Relaxed crystal structures

MgRh6SiP3 (P-6m2), relaxed in r2SCAN+rVV10:
{"group": "P-6m2", "cell": {"a": 7.052, "c": 3.49}, "sites": [["Mg", "1a", 0, 0, 0], ["Rh", "3j", 0.5361, 0.4639, 0], ["Rh", "3k", 0.1904, 0.8096, 0.5], ["Si", "1c", "1/3", "2/3", 0], ["P", "3k", 0.8123, 0.1877, 0.5]]}

MgCdSi2As4 (I-4), relaxed in r2SCAN+rVV10:
{"group": "I-4", "cell": {"a": 5.898, "c": 10.768}, "sites": [["Mg", "2a", 0, 0, 0], ["Cd", "2c", 0, 0.5, 0.25], ["Si", "2b", 0, 0, 0.5], ["Si", "2d", 0, 0.5, 0.75], ["As", "8g", 0.2118, 0.2534, 0.6229]]}

Mg3Pd4Si (I4/mmm), relaxed in r2SCAN+rVV10:
{"group": "I4/mmm", "cell": {"a": 4.297, "c": 12.907}, "sites": [["Mg", "2a", 0, 0, 0], ["Mg", "4e", 0, 0, 0.2503], ["Pd", "8g", 0, 0.5, 0.1155], ["Si", "2b", 0, 0, 0.5]]}

LaMgPdSi2 (I-4m2), relaxed in r2SCAN+rVV10:
{"group": "I-4m2", "cell": {"a": 4.21, "c": 10.811}, "sites": [["La", "2a", 0, 0, 0], ["Mg", "2c", 0, 0.5, 0.25], ["Pd", "2d", 0, 0.5, 0.75], ["Si", "4e", 0, 0, 0.3901]]}

LaMgPdSi2 (P4/nmm), relaxed in r2SCAN+rVV10:
{"group": "P4/nmm", "origin": 2, "cell": {"a": 4.335, "c": 10.595}, "sites": [["La", "2c", 0.25, 0.25, 0.2274], ["Mg", "2b", 0.75, 0.25, 0.5], ["Pd", "2c", 0.25, 0.25, 0.8917], ["Si", "2a", 0.75, 0.25, 0], ["Si", "2c", 0.25, 0.25, 0.659]]}

MgRhSi (Pnma), relaxed in r2SCAN+rVV10:
{"group": "Pnma", "cell": {"a": 6.554, "b": 3.994, "c": 6.971}, "sites": [["Mg", "4c", 0.0088, 0.25, 0.1736], ["Rh", "4c", 0.1553, 0.25, 0.5519], ["Si", "4c", 0.2946, 0.25, 0.8731]]}

BaMg4Si3 (P4/mmm), relaxed in r2SCAN+rVV10:
{"group": "P4/mmm", "cell": {"a": 4.598, "c": 8.573}, "sites": [["Ba", "1a", 0, 0, 0], ["Mg", "4i", 0, 0.5, 0.3176], ["Si", "1b", 0, 0, 0.5], ["Si", "2h", 0.5, 0.5, 0.1425]]}

Mg3Pd4Si (P4/mmm), relaxed in r2SCAN+rVV10:
{"group": "P4/mmm", "cell": {"a": 3.035, "c": 13.123}, "sites": [["Si", "1a", 0, 0, 0], ["Pd", "2h", 0.5, 0.5, 0.105], ["Mg", "2g", 0, 0, 0.245], ["Pd", "2h", 0.5, 0.5, 0.3716], ["Mg", "1b", 0, 0, 0.5]]}

BaMg4Si3 (P4/mmm), relaxed in PBEsol:
{"group": "P4/mmm", "cell": {"a": 4.58, "c": 8.53}, "sites": [["Ba", "1a", 0, 0, 0], ["Mg", "4i", 0, 0.5, 0.3173], ["Si", "1b", 0, 0, 0.5], ["Si", "2h", 0.5, 0.5, 0.1412]]}
